Relaxed structures from a DFT study of the reaction N-AlCl2* + N2H4 → N-AlCl(NHNH2)* + HCl (co-reactant's ligand exchange; following N-H* + AlCl3 → N-AlCl2* + HCl; the grafted Al is bonded to one N and two NH2 of the surface) on AlN(10-10), with one NH2 on each top Al and one H on each top N

They can include metastable forms and reference structures, such as a clean host or a free molecule. Learned potentials proposed many of the starting structures, and made any amorphous part.

A slab (Al49Cl2H39N62), relaxed in r2SCAN+rVV10 with the first 72 atoms held:
152
Lattice="10.556 0 0 -4.6852 8.7729 0 0 0 30" pbc="T T F"
H 1.182 0.505 6
H 3.919 1.971 6
H 6.657 3.428 6
H -1.161 4.895 6
H 1.577 6.352 6
H 4.315 7.818 6
H 2.739 0.37 6.476
H 5.476 1.83 6.475
H 8.215 3.294 6.476
H 0.396 4.754 6.476
H 3.135 6.218 6.476
H 5.872 7.679 6.476
N 1.778 0.233 6.77
N 4.515 1.695 6.77
N 7.253 3.156 6.771
N -0.566 4.62 6.77
N 2.173 6.081 6.771
N 4.91 7.544 6.77
H 8.093 1.277 7.665
H 0.274 2.738 7.665
H 3.012 4.201 7.665
H 5.75 5.662 7.665
H -2.068 7.125 7.665
H 0.67 8.586 7.665
Al 1.391 0.721 8.49
Al 4.128 2.183 8.49
Al 6.866 3.645 8.49
Al -0.952 5.107 8.49
Al 1.786 6.569 8.49
Al 4.524 8.031 8.49
N 8.298 0.921 8.607
N 0.48 2.384 8.607
N 3.218 3.846 8.607
N 5.956 5.308 8.607
N -1.863 6.77 8.607
N 0.875 8.232 8.607
N 3.023 0.95 9.423
N 5.761 2.412 9.423
N -2.057 3.875 9.423
N 0.681 5.337 9.423
N 3.418 6.799 9.423
N -4.4 8.261 9.423
Al 6.633 0.752 9.457
Al 9.371 2.214 9.457
Al 1.553 3.676 9.457
Al 4.29 5.138 9.457
Al 7.028 6.6 9.457
Al -0.79 8.062 9.457
Al 0.003 0.001 11.213
N 6.924 0.212 11.232
Al 2.741 1.463 11.213
N -0.894 1.674 11.232
Al 5.479 2.925 11.213
N 1.843 3.136 11.232
Al -2.339 4.387 11.213
N 4.581 4.598 11.232
Al 0.398 5.849 11.213
N -3.237 6.06 11.232
Al 3.136 7.311 11.213
N -0.499 7.522 11.232
Al 5.278 0.001 12.131
N 1.648 0.213 12.116
Al 8.016 1.463 12.131
N 4.386 1.676 12.116
Al 0.198 2.925 12.131
N 7.124 3.138 12.116
Al 2.936 4.387 12.131
N -0.694 4.6 12.116
Al 5.673 5.849 12.131
N 2.043 6.062 12.116
Al -2.145 7.311 12.131
N 4.781 7.524 12.116
Al 1.372 0.736 13.902
N 8.295 0.942 13.921
Al 4.109 2.192 13.909
N 0.475 2.409 13.917
Al 6.843 3.656 13.905
N 3.214 3.866 13.922
Al -0.969 5.118 13.91
N 5.948 5.33 13.917
Al 1.766 6.58 13.906
N -1.867 6.79 13.919
Al 4.503 8.04 13.908
N 0.871 8.255 13.92
Al 6.649 0.732 14.817
N 3.013 0.943 14.805
Al -1.169 2.197 14.817
N 5.757 2.407 14.809
Al 1.566 3.655 14.822
N 8.488 3.867 14.802
Al 4.307 5.114 14.822
N 0.679 5.334 14.815
Al 7.04 6.579 14.815
N 3.408 6.788 14.808
Al -0.778 8.042 14.815
N -4.401 8.258 14.796
Al 0.002 0.036 16.566
N 6.924 0.203 16.612
Al 2.751 1.492 16.59
N -0.882 1.687 16.605
Al 5.445 2.928 16.596
N 1.833 3.131 16.609
Al 8.184 4.407 16.574
N 4.589 4.6 16.614
Al 0.4 5.875 16.598
N 7.302 6.057 16.602
Al 3.121 7.315 16.589
N -0.497 7.526 16.607
N 1.666 0.194 17.434
N 7.133 3.103 17.434
N -0.711 4.607 17.403
N 4.795 7.529 17.39
Al 5.263 0.036 17.463
Al 8.047 1.425 17.534
N 4.373 1.691 17.467
Al 0.192 2.948 17.538
Al 2.965 4.321 17.53
Al 5.659 5.857 17.539
N 2.069 6.012 17.476
Al -2.141 7.27 17.529
H 4.581 7.901 18.325
H 1.519 0.46 18.413
H 6.979 3.358 18.414
H -0.844 4.971 18.354
H 1.996 6.31 18.464
N 8.398 0.834 19.235
N 0.355 2.793 19.333
N 3.321 3.617 19.254
N 5.669 5.594 19.339
N -1.875 6.71 19.255
N 0.468 8.735 19.324
Al 4.247 1.811 19.399
H -2.497 5.956 19.527
H 9.267 1.243 19.575
H -0.145 7.969 19.604
H 3.904 4.3 19.74
H 2.43 3.571 19.753
H 5.961 4.767 19.846
H 7.708 1.053 19.947
H 0.87 2.128 19.893
H -0.305 3.268 19.934
H 5.928 6.397 19.901
H -1.963 7.4 19.995
H 3.393 7.623 19.983
H 1.241 8.651 19.982
N 2.888 6.833 20.392
Cl 2.645 0.976 20.723
Cl 5.9 2.612 20.659
H 3.589 6.176 20.726
N 2.109 7.392 21.462
H 1.372 6.734 21.687
H 2.665 7.531 22.3

A slab (Al49Cl2H39N62), relaxed in r2SCAN+rVV10 with the first 72 atoms held:
152
Lattice="10.556 0 0 -4.6852 8.7729 0 0 0 30" pbc="T T F"
H 1.182 0.505 6
H 3.919 1.971 6
H 6.657 3.428 6
H -1.161 4.895 6
H 1.577 6.352 6
H 4.315 7.818 6
H 2.739 0.37 6.476
H 5.476 1.83 6.475
H 8.215 3.294 6.476
H 0.396 4.754 6.476
H 3.135 6.218 6.476
H 5.872 7.679 6.476
N 1.778 0.233 6.77
N 4.515 1.695 6.77
N 7.253 3.156 6.771
N -0.566 4.62 6.77
N 2.173 6.081 6.771
N 4.91 7.544 6.77
H 8.093 1.277 7.665
H 0.274 2.738 7.665
H 3.012 4.201 7.665
H 5.75 5.662 7.665
H -2.068 7.125 7.665
H 0.67 8.586 7.665
Al 1.391 0.721 8.49
Al 4.128 2.183 8.49
Al 6.866 3.645 8.49
Al -0.952 5.107 8.49
Al 1.786 6.569 8.49
Al 4.524 8.031 8.49
N 8.298 0.921 8.607
N 0.48 2.384 8.607
N 3.218 3.846 8.607
N 5.956 5.308 8.607
N -1.863 6.77 8.607
N 0.875 8.232 8.607
N 3.023 0.95 9.423
N 5.761 2.412 9.423
N -2.057 3.875 9.423
N 0.681 5.337 9.423
N 3.418 6.799 9.423
N -4.4 8.261 9.423
Al 6.633 0.752 9.457
Al 9.371 2.214 9.457
Al 1.553 3.676 9.457
Al 4.29 5.138 9.457
Al 7.028 6.6 9.457
Al -0.79 8.062 9.457
Al 0.003 0.001 11.213
N 6.924 0.212 11.232
Al 2.741 1.463 11.213
N -0.894 1.674 11.232
Al 5.479 2.925 11.213
N 1.843 3.136 11.232
Al -2.339 4.387 11.213
N 4.581 4.598 11.232
Al 0.398 5.849 11.213
N -3.237 6.06 11.232
Al 3.136 7.311 11.213
N -0.499 7.522 11.232
Al 5.278 0.001 12.131
N 1.648 0.213 12.116
Al 8.016 1.463 12.131
N 4.386 1.676 12.116
Al 0.198 2.925 12.131
N 7.124 3.138 12.116
Al 2.936 4.387 12.131
N -0.694 4.6 12.116
Al 5.673 5.849 12.131
N 2.043 6.062 12.116
Al -2.145 7.311 12.131
N 4.781 7.524 12.116
Al 1.372 0.736 13.903
N 8.296 0.943 13.921
Al 4.111 2.192 13.909
N 0.475 2.408 13.916
Al 6.843 3.657 13.905
N 3.215 3.866 13.922
Al -0.972 5.117 13.908
N 5.95 5.331 13.917
Al 1.766 6.58 13.904
N -1.869 6.789 13.92
Al 4.503 8.04 13.91
N 0.871 8.255 13.92
Al 6.651 0.732 14.817
N 3.014 0.942 14.805
Al -1.168 2.197 14.82
N 5.759 2.406 14.808
Al 1.567 3.652 14.82
N 8.487 3.867 14.805
Al 4.308 5.117 14.822
N 0.677 5.33 14.804
Al 7.039 6.58 14.82
N 3.405 6.788 14.808
Al -0.779 8.042 14.813
N -4.4 8.259 14.798
Al 0 0.036 16.569
N 6.925 0.206 16.612
Al 2.752 1.49 16.591
N -0.879 1.692 16.608
Al 5.45 2.929 16.596
N 1.835 3.128 16.611
Al 8.183 4.406 16.577
N 4.596 4.601 16.61
Al 0.403 5.872 16.581
N 7.301 6.055 16.611
Al 3.12 7.316 16.595
N -0.496 7.523 16.606
N 1.669 0.189 17.437
N 7.136 3.102 17.44
N -0.707 4.611 17.401
N 4.792 7.531 17.382
Al 5.263 0.038 17.453
Al 8.051 1.423 17.541
N 4.375 1.692 17.463
Al 0.195 2.951 17.537
Al 2.973 4.324 17.519
Al 5.651 5.867 17.545
N 2.069 6.007 17.458
Al -2.137 7.267 17.532
H 4.559 7.924 18.313
H 1.521 0.461 18.414
H 6.977 3.354 18.421
H -0.826 4.97 18.355
H 1.861 6.205 18.457
N 8.449 0.792 19.207
N 3.328 3.62 19.244
N 0.371 2.83 19.345
N -1.862 6.728 19.276
N 0.486 8.752 19.319
Al 4.285 1.835 19.395
N 5.62 5.635 19.351
H -2.481 5.966 19.541
H 9.27 1.232 19.612
H -0.182 8.029 19.588
H 2.417 3.518 19.697
H 3.857 4.322 19.766
H 7.756 0.758 19.943
H 0.839 2.118 19.891
H -0.375 3.213 19.912
H 5.912 4.825 19.884
H 5.833 6.457 19.903
H 1.285 8.58 19.928
H -2.027 7.439 19.985
N 1.417 6 20.402
H 0.456 6.315 20.502
Cl 5.935 2.637 20.641
H 3.214 6.825 20.624
Cl 2.671 0.993 20.714
H 1.479 5.079 20.828
N 2.288 6.957 21.021
H 2.357 6.809 22.024

A slab (Al49Cl2H39N62), relaxed in r2SCAN+rVV10 with the first 72 atoms held:
152
Lattice="10.556 0 0 -4.6852 8.7729 0 0 0 30" pbc="T T F"
H 1.182 0.505 6
H 3.919 1.971 6
H 6.657 3.428 6
H -1.161 4.895 6
H 1.577 6.352 6
H 4.315 7.818 6
H 2.739 0.37 6.476
H 5.476 1.83 6.475
H 8.215 3.294 6.476
H 0.396 4.754 6.476
H 3.135 6.218 6.476
H 5.872 7.679 6.476
N 1.778 0.233 6.77
N 4.515 1.695 6.77
N 7.253 3.156 6.771
N -0.566 4.62 6.77
N 2.173 6.081 6.771
N 4.91 7.544 6.77
H 8.093 1.277 7.665
H 0.274 2.738 7.665
H 3.012 4.201 7.665
H 5.75 5.662 7.665
H -2.068 7.125 7.665
H 0.67 8.586 7.665
Al 1.391 0.721 8.49
Al 4.128 2.183 8.49
Al 6.866 3.645 8.49
Al -0.952 5.107 8.49
Al 1.786 6.569 8.49
Al 4.524 8.031 8.49
N 8.298 0.921 8.607
N 0.48 2.384 8.607
N 3.218 3.846 8.607
N 5.956 5.308 8.607
N -1.863 6.77 8.607
N 0.875 8.232 8.607
N 3.023 0.95 9.423
N 5.761 2.412 9.423
N -2.057 3.875 9.423
N 0.681 5.337 9.423
N 3.418 6.799 9.423
N -4.4 8.261 9.423
Al 6.633 0.752 9.457
Al 9.371 2.214 9.457
Al 1.553 3.676 9.457
Al 4.29 5.138 9.457
Al 7.028 6.6 9.457
Al -0.79 8.062 9.457
Al 0.003 0.001 11.213
N 6.924 0.212 11.232
Al 2.741 1.463 11.213
N -0.894 1.674 11.232
Al 5.479 2.925 11.213
N 1.843 3.136 11.232
Al -2.339 4.387 11.213
N 4.581 4.598 11.232
Al 0.398 5.849 11.213
N -3.237 6.06 11.232
Al 3.136 7.311 11.213
N -0.499 7.522 11.232
Al 5.278 0.001 12.131
N 1.648 0.213 12.116
Al 8.016 1.463 12.131
N 4.386 1.676 12.116
Al 0.198 2.925 12.131
N 7.124 3.138 12.116
Al 2.936 4.387 12.131
N -0.694 4.6 12.116
Al 5.673 5.849 12.131
N 2.043 6.062 12.116
Al -2.145 7.311 12.131
N 4.781 7.524 12.116
Al 1.371 0.734 13.905
N 8.296 0.942 13.918
Al 4.108 2.192 13.909
N 0.476 2.408 13.915
Al 6.843 3.657 13.905
N 3.215 3.867 13.921
Al -0.97 5.117 13.91
N 5.949 5.331 13.919
Al 1.766 6.579 13.905
N -1.868 6.788 13.92
Al 4.504 8.04 13.909
N 0.87 8.254 13.918
Al 6.65 0.734 14.812
N 3.014 0.941 14.808
Al -1.169 2.195 14.816
N 5.756 2.408 14.807
Al 1.567 3.654 14.819
N 8.488 3.867 14.803
Al 4.307 5.116 14.825
N 0.679 5.332 14.812
Al 7.041 6.579 14.822
N 3.409 6.788 14.806
Al -0.779 8.04 14.812
N -4.401 8.256 14.804
Al -0.001 0.034 16.576
N 6.923 0.206 16.602
Al 2.75 1.49 16.595
N -0.882 1.685 16.599
Al 5.446 2.932 16.594
N 1.836 3.129 16.603
Al 8.186 4.404 16.577
N 4.59 4.604 16.619
Al 0.4 5.869 16.597
N 7.305 6.058 16.614
Al 3.117 7.317 16.586
N -0.497 7.521 16.603
Al 5.257 0.037 17.44
N 1.669 0.186 17.442
N 7.13 3.104 17.433
N -0.706 4.596 17.405
N 4.783 7.535 17.404
Al 8.048 1.425 17.534
N 4.375 1.693 17.468
Al 0.198 2.936 17.536
Al 2.959 4.318 17.532
Al 5.657 5.867 17.544
N 2.068 6.012 17.468
Al -2.128 7.267 17.541
H 4.542 7.882 18.345
H 1.517 0.465 18.417
H 6.985 3.356 18.416
H -0.84 4.963 18.355
H 2.005 6.329 18.454
N 8.387 0.861 19.243
N 5.279 0.011 19.31
N 0.373 2.697 19.309
N 3.387 3.651 19.254
N -1.795 6.7 19.262
Al 4.3 1.849 19.397
N 5.676 5.641 19.357
H 9.314 1.19 19.519
H 4.064 4.323 19.63
H -2.461 5.997 19.571
H 6.212 0 19.708
H 0.091 8.016 19.745
H 1.024 2.143 19.846
H 2.576 3.719 19.874
H 6.033 4.853 19.884
H 5.88 6.476 19.895
H 7.774 1.223 19.967
H -0.17 3.25 19.957
H -1.838 7.419 19.979
H 3.466 6.12 20.383
N 2.543 6.547 20.418
Cl 2.744 0.963 20.715
Cl 5.939 2.664 20.68
H 0.698 5.868 20.735
H 2.643 7.418 20.933
N 1.635 5.63 21.045
H 1.656 5.713 22.056

A slab (Al49Cl2H39N62), relaxed in r2SCAN+rVV10 with the first 72 atoms held:
152
Lattice="10.556 0 0 -4.6852 8.7729 0 0 0 30" pbc="T T F"
H 1.182 0.505 6
H 3.92 1.971 6
H 6.657 3.428 6
H -1.161 4.895 6
H 1.577 6.352 6
H 4.315 7.818 6
H 2.739 0.37 6.476
H 5.476 1.83 6.475
H 8.215 3.294 6.476
H 0.396 4.754 6.476
H 3.135 6.218 6.476
H 5.872 7.679 6.476
N 1.778 0.233 6.77
N 4.515 1.695 6.77
N 7.253 3.156 6.77
N -0.566 4.62 6.77
N 2.173 6.081 6.771
N 4.91 7.544 6.77
H 8.093 1.277 7.665
H 0.274 2.738 7.665
H 3.012 4.201 7.665
H 5.75 5.662 7.665
H -2.068 7.125 7.665
H 0.67 8.586 7.665
Al 1.391 0.721 8.49
Al 4.128 2.183 8.49
Al 6.866 3.645 8.49
Al -0.952 5.107 8.49
Al 1.786 6.569 8.49
Al 4.524 8.031 8.49
N 8.298 0.921 8.608
N 0.48 2.384 8.607
N 3.218 3.846 8.607
N 5.956 5.308 8.607
N -1.863 6.77 8.607
N 0.875 8.232 8.607
N 3.023 0.95 9.423
N 5.761 2.412 9.423
N -2.057 3.875 9.423
N 0.681 5.337 9.423
N 3.418 6.799 9.423
N -4.4 8.261 9.423
Al 6.633 0.752 9.457
Al 9.371 2.214 9.457
Al 1.553 3.676 9.457
Al 4.29 5.138 9.457
Al 7.028 6.6 9.457
Al -0.79 8.062 9.457
Al 0.003 0.001 11.213
N 6.924 0.212 11.232
Al 2.741 1.463 11.213
N -0.894 1.674 11.232
Al 5.479 2.925 11.213
N 1.844 3.136 11.232
Al -2.339 4.387 11.213
N 4.581 4.598 11.232
Al 0.398 5.849 11.213
N -3.237 6.06 11.232
Al 3.136 7.311 11.213
N -0.499 7.522 11.232
Al 5.278 0.001 12.131
N 1.648 0.214 12.116
Al 8.016 1.463 12.131
N 4.386 1.676 12.116
Al 0.198 2.925 12.131
N 7.124 3.138 12.116
Al 2.936 4.387 12.131
N -0.694 4.6 12.116
Al 5.673 5.849 12.131
N 2.043 6.062 12.116
Al -2.145 7.311 12.131
N 4.781 7.524 12.116
Al 1.372 0.736 13.903
N 8.296 0.943 13.922
Al 4.111 2.192 13.909
N 0.475 2.408 13.917
Al 6.843 3.657 13.906
N 3.215 3.866 13.922
Al -0.972 5.117 13.908
N 5.949 5.331 13.918
Al 1.766 6.58 13.904
N -1.869 6.789 13.92
Al 4.503 8.04 13.91
N 0.87 8.255 13.92
Al 6.651 0.733 14.817
N 3.013 0.942 14.806
Al -1.168 2.197 14.82
N 5.758 2.406 14.808
Al 1.568 3.653 14.82
N 8.487 3.868 14.805
Al 4.307 5.117 14.822
N 0.677 5.33 14.805
Al 7.039 6.58 14.82
N 3.405 6.788 14.809
Al -0.779 8.042 14.813
N -4.4 8.259 14.798
Al 0 0.036 16.57
N 6.925 0.207 16.612
Al 2.752 1.49 16.591
N -0.878 1.693 16.608
Al 5.45 2.929 16.596
N 1.835 3.129 16.611
Al 8.183 4.406 16.578
N 4.595 4.601 16.611
Al 0.402 5.872 16.582
N 7.301 6.056 16.612
Al 3.119 7.317 16.595
N -0.497 7.522 16.606
N 1.669 0.19 17.437
N 7.135 3.102 17.44
N -0.708 4.611 17.402
N 4.792 7.532 17.383
Al 5.263 0.038 17.452
Al 8.051 1.424 17.541
N 4.375 1.691 17.464
Al 0.196 2.951 17.538
Al 2.973 4.324 17.52
Al 5.65 5.867 17.547
N 2.069 6.008 17.46
Al -2.138 7.267 17.532
H 4.558 7.921 18.315
H 1.521 0.462 18.414
H 6.977 3.354 18.421
H -0.828 4.971 18.355
H 1.867 6.21 18.459
N 8.447 0.797 19.209
N 3.325 3.617 19.244
N 0.376 2.828 19.344
N -1.864 6.726 19.274
N 0.486 8.75 19.318
Al 4.283 1.831 19.395
N 5.618 5.633 19.352
H -2.484 5.966 19.54
H 9.275 1.23 19.605
H -0.178 8.024 19.586
H 2.411 3.512 19.691
H 3.848 4.319 19.772
H 7.754 0.785 19.945
H 0.844 2.115 19.89
H -0.367 3.213 19.915
H 5.901 4.82 19.884
H 5.836 6.452 19.907
H 1.287 8.58 19.926
H -2.022 7.436 19.986
N 1.453 6.02 20.423
H 0.488 6.319 20.532
Cl 5.931 2.631 20.648
H 3.235 6.883 20.617
Cl 2.671 0.99 20.716
H 1.535 5.106 20.86
N 2.312 6.999 21.025
H 2.397 6.859 22.028

A slab (Al49ClH38N62), relaxed in r2SCAN+rVV10 with the first 72 atoms held:
150
Lattice="10.556 0 0 -4.6852 8.7729 0 0 0 30" pbc="T T F"
H 1.182 0.505 6
H 3.919 1.971 6
H 6.657 3.428 6
H -1.161 4.895 6
H 1.577 6.352 6
H 4.315 7.818 6
H 2.739 0.37 6.476
H 5.476 1.83 6.475
H 8.215 3.294 6.476
H 0.396 4.754 6.476
H 3.135 6.218 6.476
H 5.872 7.679 6.476
N 1.778 0.233 6.77
N 4.515 1.695 6.77
N 7.253 3.156 6.771
N -0.566 4.62 6.77
N 2.173 6.081 6.771
N 4.91 7.544 6.77
H 8.093 1.277 7.665
H 0.274 2.738 7.665
H 3.012 4.201 7.665
H 5.75 5.662 7.665
H -2.068 7.125 7.665
H 0.67 8.586 7.665
Al 1.391 0.721 8.49
Al 4.128 2.183 8.49
Al 6.866 3.645 8.49
Al -0.952 5.107 8.49
Al 1.786 6.569 8.49
Al 4.524 8.031 8.49
N 8.298 0.921 8.607
N 0.48 2.384 8.607
N 3.218 3.846 8.607
N 5.956 5.308 8.607
N -1.863 6.77 8.607
N 0.875 8.232 8.607
N 3.023 0.95 9.423
N 5.761 2.412 9.423
N -2.057 3.875 9.423
N 0.681 5.337 9.423
N 3.418 6.799 9.423
N -4.4 8.261 9.423
Al 6.633 0.752 9.457
Al 9.371 2.214 9.457
Al 1.553 3.676 9.457
Al 4.29 5.138 9.457
Al 7.028 6.6 9.457
Al -0.79 8.062 9.457
Al 0.003 0.001 11.213
N 6.924 0.212 11.232
Al 2.741 1.463 11.213
N -0.894 1.674 11.232
Al 5.479 2.925 11.213
N 1.843 3.136 11.232
Al -2.339 4.387 11.213
N 4.581 4.598 11.232
Al 0.398 5.849 11.213
N -3.237 6.06 11.232
Al 3.136 7.311 11.213
N -0.499 7.522 11.232
Al 5.278 0.001 12.131
N 1.648 0.213 12.116
Al 8.016 1.463 12.131
N 4.386 1.676 12.116
Al 0.198 2.925 12.131
N 7.124 3.138 12.116
Al 2.936 4.387 12.131
N -0.694 4.6 12.116
Al 5.673 5.849 12.131
N 2.043 6.062 12.116
Al -2.145 7.311 12.131
N 4.781 7.524 12.116
Al 1.372 0.734 13.906
N 8.295 0.942 13.92
Al 4.11 2.192 13.908
N 0.476 2.407 13.917
Al 6.843 3.657 13.905
N 3.214 3.866 13.92
Al -0.971 5.116 13.909
N 5.949 5.331 13.916
Al 1.765 6.58 13.904
N -1.867 6.789 13.92
Al 4.505 8.041 13.909
N 0.87 8.254 13.919
Al 6.648 0.735 14.814
N 3.015 0.943 14.808
Al -1.168 2.196 14.818
N 5.757 2.408 14.808
Al 1.569 3.652 14.82
N 8.488 3.866 14.803
Al 4.308 5.115 14.818
N 0.68 5.331 14.81
Al 7.04 6.579 14.819
N 3.407 6.788 14.808
Al -0.778 8.041 14.815
N -4.402 8.257 14.805
Al 0.005 0.037 16.58
N 6.919 0.209 16.607
Al 2.755 1.492 16.595
N -0.882 1.685 16.606
Al 5.446 2.928 16.596
N 1.84 3.135 16.609
Al 8.192 4.405 16.579
N 4.591 4.603 16.606
Al 0.39 5.86 16.59
N 7.302 6.055 16.606
Al 3.119 7.328 16.583
N -0.493 7.517 16.607
N 1.673 0.19 17.435
N 7.13 3.107 17.437
N -0.699 4.585 17.412
N 4.784 7.535 17.4
Al 5.254 0.034 17.458
Al 8.044 1.431 17.532
N 4.378 1.692 17.473
Al 0.202 2.933 17.543
Al 2.978 4.322 17.526
Al 5.657 5.862 17.537
N 2.069 6.015 17.47
Al -2.135 7.267 17.536
H -0.886 4.995 18.343
H 4.549 7.862 18.346
H 1.586 0.454 18.423
H 6.985 3.37 18.417
H 1.9 6.335 18.427
N 8.358 0.862 19.246
N -1.863 6.628 19.219
N 0.458 2.701 19.33
N 3.31 3.649 19.257
N 5.651 5.613 19.331
N 0.615 8.757 19.321
Al 4.266 1.834 19.408
H 9.311 1.062 19.537
H -2.659 6.086 19.545
H 6.224 0.009 19.743
H 2.387 3.558 19.695
H 0.964 1.937 19.765
H 3.847 4.345 19.776
H 5.929 4.809 19.878
H 5.673 6.426 19.932
H 0.074 8.085 19.857
H 7.778 1.262 19.977
H -0.251 3.028 19.972
H -1.61 7.24 19.992
N 2.908 1.144 20.485
Cl 5.914 2.67 20.703
H 2.492 1.886 21.045
N 3.191 0.019 21.342
H -2.362 8.472 21.761
H 3.803 0.302 22.105

A slab (Al49ClH38N62), relaxed in r2SCAN+rVV10 with the first 72 atoms held:
150
Lattice="10.556 0 0 -4.6852 8.7729 0 0 0 30" pbc="T T F"
H 1.182 0.505 6
H 3.919 1.971 6
H 6.657 3.428 6
H -1.161 4.895 6
H 1.577 6.352 6
H 4.315 7.818 6
H 2.739 0.37 6.476
H 5.476 1.83 6.475
H 8.215 3.294 6.476
H 0.396 4.754 6.476
H 3.135 6.218 6.476
H 5.872 7.679 6.476
N 1.778 0.233 6.77
N 4.515 1.695 6.77
N 7.253 3.156 6.771
N -0.566 4.62 6.77
N 2.173 6.081 6.771
N 4.91 7.544 6.77
H 8.093 1.277 7.665
H 0.274 2.738 7.665
H 3.012 4.201 7.665
H 5.75 5.662 7.665
H -2.068 7.125 7.665
H 0.67 8.586 7.665
Al 1.391 0.721 8.49
Al 4.128 2.183 8.49
Al 6.866 3.645 8.49
Al -0.952 5.107 8.49
Al 1.786 6.569 8.49
Al 4.524 8.031 8.49
N 8.298 0.921 8.607
N 0.48 2.384 8.607
N 3.218 3.846 8.607
N 5.956 5.308 8.607
N -1.863 6.77 8.607
N 0.875 8.232 8.607
N 3.023 0.95 9.423
N 5.761 2.412 9.423
N -2.057 3.875 9.423
N 0.681 5.337 9.423
N 3.418 6.799 9.423
N -4.4 8.261 9.423
Al 6.633 0.752 9.457
Al 9.371 2.214 9.457
Al 1.553 3.676 9.457
Al 4.29 5.138 9.457
Al 7.028 6.6 9.457
Al -0.79 8.062 9.457
Al 0.003 0.001 11.213
N 6.924 0.212 11.232
Al 2.741 1.463 11.213
N -0.894 1.674 11.232
Al 5.479 2.925 11.213
N 1.843 3.136 11.232
Al -2.339 4.387 11.213
N 4.581 4.598 11.232
Al 0.398 5.849 11.213
N -3.237 6.06 11.232
Al 3.136 7.311 11.213
N -0.499 7.522 11.232
Al 5.278 0.001 12.131
N 1.648 0.213 12.116
Al 8.016 1.463 12.131
N 4.386 1.676 12.116
Al 0.198 2.925 12.131
N 7.124 3.138 12.116
Al 2.936 4.387 12.131
N -0.694 4.6 12.116
Al 5.673 5.849 12.131
N 2.043 6.062 12.116
Al -2.145 7.311 12.131
N 4.781 7.524 12.116
Al 1.372 0.735 13.905
N 8.294 0.941 13.918
Al 4.11 2.193 13.909
N 0.476 2.408 13.915
Al 6.843 3.657 13.907
N 3.215 3.867 13.92
Al -0.971 5.117 13.909
N 5.949 5.33 13.918
Al 1.765 6.58 13.906
N -1.867 6.789 13.918
Al 4.504 8.04 13.909
N 0.87 8.254 13.918
Al 6.648 0.734 14.814
N 3.016 0.944 14.808
Al -1.169 2.195 14.814
N 5.756 2.408 14.811
Al 1.57 3.653 14.818
N -2.066 3.868 14.807
Al 4.308 5.114 14.825
N 0.677 5.331 14.814
Al 7.041 6.578 14.818
N 3.407 6.786 14.809
Al -0.778 8.042 14.812
N -4.401 8.255 14.8
Al -0.003 0.035 16.573
N 6.921 0.203 16.604
Al 2.757 1.495 16.596
N -0.887 1.685 16.594
Al 5.445 2.93 16.602
N 1.842 3.137 16.604
Al 8.189 4.402 16.583
N 4.587 4.603 16.617
Al 0.39 5.866 16.593
N 7.31 6.055 16.606
Al 3.125 7.322 16.587
N -0.497 7.519 16.603
N 1.666 0.199 17.428
N 7.131 3.104 17.437
N -0.702 4.591 17.429
N 4.791 7.526 17.4
Al 5.26 0.034 17.455
Al 8.045 1.424 17.533
N 4.38 1.689 17.48
Al 0.205 2.92 17.534
Al 2.965 4.317 17.544
Al 5.665 5.86 17.545
N 2.064 6.016 17.475
Al -2.141 7.282 17.524
H 4.553 7.897 18.336
H 1.529 0.47 18.407
H 6.984 3.35 18.421
H -0.84 4.942 18.383
H 1.902 6.343 18.431
N 8.409 0.819 19.218
N 0.417 2.575 19.289
N 3.384 3.683 19.264
N 5.716 5.598 19.337
N -1.86 6.801 19.276
N 0.545 8.679 19.315
Al 4.26 1.85 19.412
H 9.321 1.172 19.514
H -2.508 6.076 19.573
H 1.176 2.068 19.725
H 4.034 4.37 19.661
H -0.006 7.888 19.651
H 1.413 8.684 19.838
H 2.603 3.615 19.921
H 6.036 4.805 19.877
H 5.712 6.41 19.939
H -2.036 7.562 19.927
H 7.774 1.076 19.964
H -0.039 3.121 20.006
N 2.967 1.16 20.558
Cl 5.971 2.608 20.661
H 3.284 0.318 21.032
N 2.439 2.083 21.539
H 1.629 1.667 21.987
H 3.13 2.254 22.266
